Relaxed surfaces of Ti4Ni3Pd9 (P-6m2)

Miller indices refer to the conventional cell with roughly a = 5.4 Å, c = 8.8 Å. A slab's termination, or an adsorbate's site, needn't be the most stable one. Unless it was free, the lattice is the bulk crystal's, which may come from another functional.

A (0001) slab (6 Ni, 18 Pd and 8 Ti atoms), relaxed in r2SCAN with the first 16 atoms held:
32
Lattice="5.4287 0 0 -2.7144 4.7014 0 0 0 29.9727" pbc="T T F"
Ni 1.338 0.773 11.738
Ni 4.091 0.773 11.738
Ti 0 3.134 11.738
Ni 2.714 3.156 11.738
Ti 0 0 13.794
Pd 2.714 0.011 13.847
Pd 1.366 2.345 13.847
Pd 4.062 2.345 13.847
Pd 0 1.569 16.126
Ti 2.714 1.567 16.126
Pd -1.356 3.917 16.126
Pd 1.356 3.917 16.126
Pd 2.714 0.011 18.404
Pd 1.366 2.345 18.404
Pd 4.062 2.345 18.404
Ti 0 0 18.457
Pd 0 1.546 7.367
Pd -1.375 3.928 7.367
Pd 1.375 3.928 7.367
Ti 2.714 1.567 7.487
Ti 0 0 9.576
Pd 2.714 0.005 9.642
Pd 1.362 2.348 9.642
Pd 4.067 2.348 9.642
Ni 1.341 0.774 20.495
Ni 4.088 0.774 20.495
Ni 2.714 3.153 20.495
Ti 0 3.134 20.618
Ti 0 0 22.353
Pd -1.352 2.354 22.634
Pd 1.352 2.354 22.634
Pd 0 4.695 22.634

A (10-10) slab (9 Ni, 27 Pd and 12 Ti atoms), relaxed in r2SCAN with the first 16 atoms held:
48
Lattice="5.4287 0 0 0 8.7756 0 0 0 28.0436" pbc="T T F"
Ti 0 0 12.073
Ni 2.714 0 12.051
Pd 1.366 2.109 12.862
Pd 4.062 2.109 12.862
Pd 1.366 6.666 12.862
Pd 4.062 6.666 12.862
Pd 0 4.388 13.639
Ti 2.714 4.388 13.641
Ni 1.338 0 14.435
Ni 4.091 0 14.435
Ti 0 2.056 15.208
Pd 2.714 2.109 15.197
Ti 0 6.719 15.208
Pd 2.714 6.666 15.197
Pd 1.359 4.388 15.992
Pd 4.07 4.388 15.992
Ti 2.714 0 7.819
Ni 0 0 7.932
Pd 1.358 2.169 8.128
Pd 4.071 2.169 8.128
Pd 1.358 6.606 8.128
Pd 4.071 6.606 8.128
Pd 2.714 4.388 8.795
Ti 0 4.388 8.982
Ni 1.447 0 9.855
Ni 3.982 0 9.855
Ti 2.714 2.122 10.412
Ti 2.714 6.654 10.412
Pd 0 2.111 10.486
Pd 0 6.664 10.486
Pd 1.356 4.388 11.26
Pd 4.073 4.388 11.26
Ni 0 0 16.729
Ti 2.714 0 16.872
Pd 1.335 2.133 17.557
Pd 4.093 2.133 17.557
Pd 1.335 6.643 17.557
Pd 4.093 6.643 17.557
Pd 2.714 4.388 18.363
Ti 0 4.388 18.59
Ni 1.373 0 19.062
Ni 4.055 0 19.062
Ti 2.714 2.074 19.744
Ti 2.714 6.702 19.744
Pd 0 2.101 19.977
Pd 0 6.674 19.977
Pd 1.361 4.388 20.754
Pd 4.067 4.388 20.754

A (10-11) slab (9 Ni, 27 Pd and 12 Ti atoms), relaxed in r2SCAN with the first 16 atoms held:
48
Lattice="5.4287 0 0 2.7144 9.9557 0 0 0 25.7503" pbc="T T F"
Pd 1.356 1.277 11.494
Pd 4.073 1.277 11.494
Pd 4.081 8.482 11.803
Pd 6.777 8.482 11.803
Ti 2.714 3.703 11.904
Pd 5.429 3.661 11.869
Ni 4.053 5.88 12.194
Ni 6.805 5.88 12.194
Ti 2.714 0.167 13.565
Pd 5.429 0.168 13.564
Ti 2.714 7.328 13.846
Pd 5.429 7.38 13.861
Pd 1.366 2.543 13.955
Pd 4.062 2.543 13.955
Ni 2.714 4.786 14.237
Ti 5.429 4.775 14.256
Pd 1.342 3.553 7.335
Pd 4.087 3.553 7.335
Pd 1.36 0.684 7.658
Pd 4.069 0.684 7.658
Pd 2.714 5.929 7.682
Ti 5.429 5.963 7.977
Ni 4.105 8.016 8.262
Ni 6.753 8.016 8.262
Ti 5.429 2.312 9.138
Pd 2.714 2.378 9.377
Pd 2.714 9.612 9.735
Ti 5.429 9.636 9.688
Pd 1.358 4.718 9.819
Pd 4.071 4.718 9.819
Ti 2.714 6.97 10.042
Ni 5.429 6.932 10.197
Pd 4.075 8.992 15.677
Pd 6.783 8.992 15.677
Pd 2.714 1.421 16.006
Pd 4.06 6.277 15.981
Pd 6.797 6.277 15.981
Ti 5.429 1.375 16.081
Ni 1.384 3.687 16.311
Ni 4.045 3.687 16.311
Ti 2.714 7.975 17.67
Pd 5.429 7.83 17.791
Ti 5.429 5.016 17.852
Ni 5.429 2.591 18.133
Pd 2.714 5.205 18.057
Pd 1.333 0.357 18.152
Pd 4.095 0.357 18.152
Ti 2.714 2.67 18.181

A (20-21) slab (15 Ni, 45 Pd and 20 Ti atoms), relaxed in r2SCAN with the first 32 atoms held:
80
Lattice="5.4287 0 0 2.7144 18.17 0 0 0 25.1116" pbc="T T F"
Ti 2.714 0.77 10.931
Pd 5.429 0.824 10.934
Pd 4.081 9.905 10.95
Pd 6.777 9.905 10.95
Ni 1.376 7.46 11.923
Ni 4.053 7.46 11.923
Ti 2.714 16.548 11.913
Ni 5.429 16.554 11.891
Pd 5.429 5.226 12.113
Ti 2.714 5.274 12.137
Pd 4.081 14.307 12.129
Pd 6.777 14.307 12.129
Pd 1.356 2.819 12.292
Pd 4.073 2.819 12.292
Pd 2.714 11.905 12.289
Ti 5.429 11.904 12.291
Pd 1.366 0.211 13.22
Pd 4.062 0.211 13.22
Ti 2.714 9.247 13.202
Pd 5.429 9.3 13.205
Ni 2.714 6.86 14.162
Ti 5.429 6.855 14.183
Ni 4.053 15.937 14.194
Ni 6.805 15.937 14.194
Pd 1.366 4.613 14.399
Pd 4.062 4.613 14.399
Pd 5.429 13.702 14.384
Ti 2.714 13.751 14.408
Ti 2.714 2.211 14.562
Pd 5.429 2.211 14.56
Pd 4.073 11.296 14.563
Pd 6.784 11.296 14.563
Pd 2.714 6.472 7.53
Pd 4.079 15.369 7.512
Pd 6.779 15.369 7.512
Pd 1.339 4.086 7.746
Pd 4.09 4.086 7.746
Ni 1.361 8.644 7.705
Ni 4.068 8.644 7.705
Pd 5.429 12.986 7.687
Ti 5.429 6.521 7.801
Ti 5.429 17.6 7.795
Ti 2.714 13.12 7.852
Ni 2.714 17.529 7.882
Pd 2.714 10.688 8.459
Pd 1.357 1.414 8.618
Pd 4.072 1.414 8.618
Ti 5.429 10.432 8.743
Ti 2.714 8.046 9.616
Ti 5.429 14.888 9.716
Ni 5.429 8.018 9.765
Pd 2.714 14.898 9.83
Ni 4.144 17.092 9.769
Ni 6.714 17.092 9.769
Ti 5.429 3.41 9.851
Pd 1.364 5.79 9.887
Pd 4.065 5.79 9.887
Pd 2.714 3.388 9.998
Pd 4.07 12.496 10.015
Pd 6.788 12.496 10.015
Pd 1.37 8.715 15.477
Pd 4.059 8.715 15.477
Ti 2.714 17.698 15.512
Pd 5.429 17.84 15.482
Ni 2.714 15.305 16.281
Ti 5.429 15.379 16.303
Ni 1.383 6.26 16.377
Ni 4.045 6.26 16.377
Ti 5.429 3.979 16.524
Pd 2.714 3.995 16.69
Ti 2.714 10.706 16.723
Pd 4.047 13.079 16.693
Pd 6.81 13.079 16.693
Pd 1.368 1.634 16.868
Pd 4.061 1.634 16.868
Pd 5.429 10.57 16.939
Ti 5.429 7.794 17.456
Pd 2.714 8.2 17.724
Pd 4.058 17.075 17.66
Pd 6.8 17.075 17.66
